Relaxed structures from a DFT study of the reaction Cu(dmap)2* → Cu(CH3N(CH3)CH2CH(CH2)O)(dmap)* + H* on Al-terminated θ-CuAl2(001) precovered with 5.5 CH3 per nm²

They can include metastable forms and reference structures, such as a clean host or a free molecule. Learned potentials proposed many of the starting structures, and made any amorphous part.

A slab (Al80C10Cu30H30), relaxed in rev-vdW-DF2 with the first 60 atoms held:
150
Lattice="13.5152 0 0 0 13.5152 0 0 0 27.5" pbc="T T F"
Al 2.275 0.068 6
Al 5.474 0.428 6
Al 13.447 2.275 6
Al 3.131 2.635 6
Al 7.681 2.771 6
Al 10.88 3.131 6
Al 5.338 4.978 6
Al 8.537 5.338 6
Al 13.087 5.474 6
Al 2.771 5.834 6
Al 10.744 7.681 6
Al 0.428 8.041 6
Al 4.978 8.177 6
Al 8.177 8.537 6
Al 2.635 10.384 6
Al 5.834 10.744 6
Al 10.384 10.88 6
Al 0.068 11.24 6
Al 8.041 13.087 6
Al 11.24 13.447 6
Cu 0 0 7.218
Cu 9.461 1.352 7.218
Cu 5.406 2.703 7.218
Cu 1.352 4.055 7.218
Cu 10.812 5.406 7.218
Cu 6.758 6.758 7.218
Cu 2.703 8.109 7.218
Cu 12.164 9.461 7.218
Cu 8.109 10.812 7.218
Cu 4.055 12.164 7.218
Al 3.987 0.924 8.435
Al 7.186 1.284 8.435
Al 11.736 1.419 8.435
Al 1.419 1.779 8.435
Al 9.393 3.627 8.435
Al 12.591 3.987 8.435
Al 3.627 4.122 8.435
Al 6.826 4.482 8.435
Al 1.284 6.33 8.435
Al 4.482 6.69 8.435
Al 9.033 6.826 8.435
Al 12.232 7.186 8.435
Al 6.69 9.033 8.435
Al 9.889 9.393 8.435
Al 0.924 9.529 8.435
Al 4.122 9.889 8.435
Al 12.096 11.736 8.435
Al 1.779 12.096 8.435
Al 6.33 12.232 8.435
Al 9.529 12.591 8.435
Cu 0 0 9.653
Cu 9.461 1.352 9.653
Cu 5.406 2.703 9.653
Cu 1.352 4.055 9.653
Cu 10.812 5.406 9.653
Cu 6.758 6.758 9.653
Cu 2.703 8.109 9.653
Cu 12.164 9.461 9.653
Cu 8.109 10.812 9.653
Cu 4.055 12.164 9.653
Al 5.269 5.008 10.739
Al 13.138 5.538 10.72
Al 5.458 0.395 10.804
Al 13.505 2.243 10.845
Al 7.676 2.777 10.8
Al 10.947 3.083 10.823
Al 8.515 5.325 10.793
Al 10.758 7.69 10.839
Al 8.176 8.535 10.812
Al 5.805 10.72 10.807
Al 0.068 11.244 10.826
Al 8.012 13.073 10.771
Al 2.285 0.073 10.9
Al 3.13 2.581 10.872
Al 2.716 5.871 10.902
Al 0.467 8.111 10.903
Al 4.916 8.146 10.881
Al 2.663 10.335 10.868
Al 10.391 10.946 10.9
Al 11.248 13.458 11.005
Cu 9.46 1.356 12.113
Cu 5.399 2.654 12.106
Cu 1.407 4.028 12.106
Cu 10.781 5.406 12.102
Cu 6.712 6.771 12.097
Cu 8.061 10.802 12.104
Cu 13.499 0.028 12.197
Cu 12.169 9.478 12.173
Cu 4.089 12.109 12.172
Cu 2.69 8.067 12.253
Al 7.154 1.063 12.946
Al 3.767 4.325 12.946
Al 9.246 3.67 13.034
Al 12.584 4.006 12.96
Al 12.481 7.013 12.96
Al 6.443 9.101 12.957
Al 1.763 11.827 12.956
Al 6.757 4.513 13.076
Al 8.985 6.802 13.111
Al 9.837 9.272 13.052
Al 9.24 12.639 13.254
Al 4.453 0.719 13.4
Al 11.566 1.452 13.472
Al 0.83 2.006 13.499
Al 12.662 11.549 13.529
Al 6.27 11.925 13.545
Al 1.544 6.117 13.573
Al 4.625 6.899 13.568
Al 0.805 9.169 13.593
Al 3.839 9.922 13.595
C 9.525 12.307 15.192
C 4.215 1.011 15.347
C 11.076 1.69 15.41
H 9.259 11.266 15.437
C 1.079 1.936 15.469
C 1.758 5.662 15.516
C 5.036 6.932 15.531
C 0.306 8.813 15.511
C 6.272 11.757 15.543
C 12.771 11.842 15.505
H 10.025 1.427 15.596
H 3.998 2.066 15.567
H 11.199 2.765 15.629
H 2.348 4.743 15.649
H 12.721 8.794 15.587
C 3.504 9.985 15.571
H 10.531 12.51 15.559
H 5.984 7.456 15.729
H 8.838 12.967 15.742
H 3.438 0.385 15.807
H 5.177 0.763 15.818
H 1.145 0.901 15.835
H 1.96 2.488 15.815
H 0.308 11.696 15.794
H 12.505 12.875 15.76
H 0.193 2.403 15.924
H 5.144 5.891 15.88
H 0.685 7.858 15.892
H 2.801 9.199 15.875
H 6.717 10.811 15.889
H 3.093 10.954 15.898
H 5.256 11.829 15.948
H 0.76 5.482 15.95
H 6.859 12.582 15.971
H 11.701 1.145 16.132
H 2.246 6.455 16.099
H 4.253 7.407 16.136
H 4.448 9.814 16.105
H 12.155 11.153 16.1
H 0.673 9.609 16.173
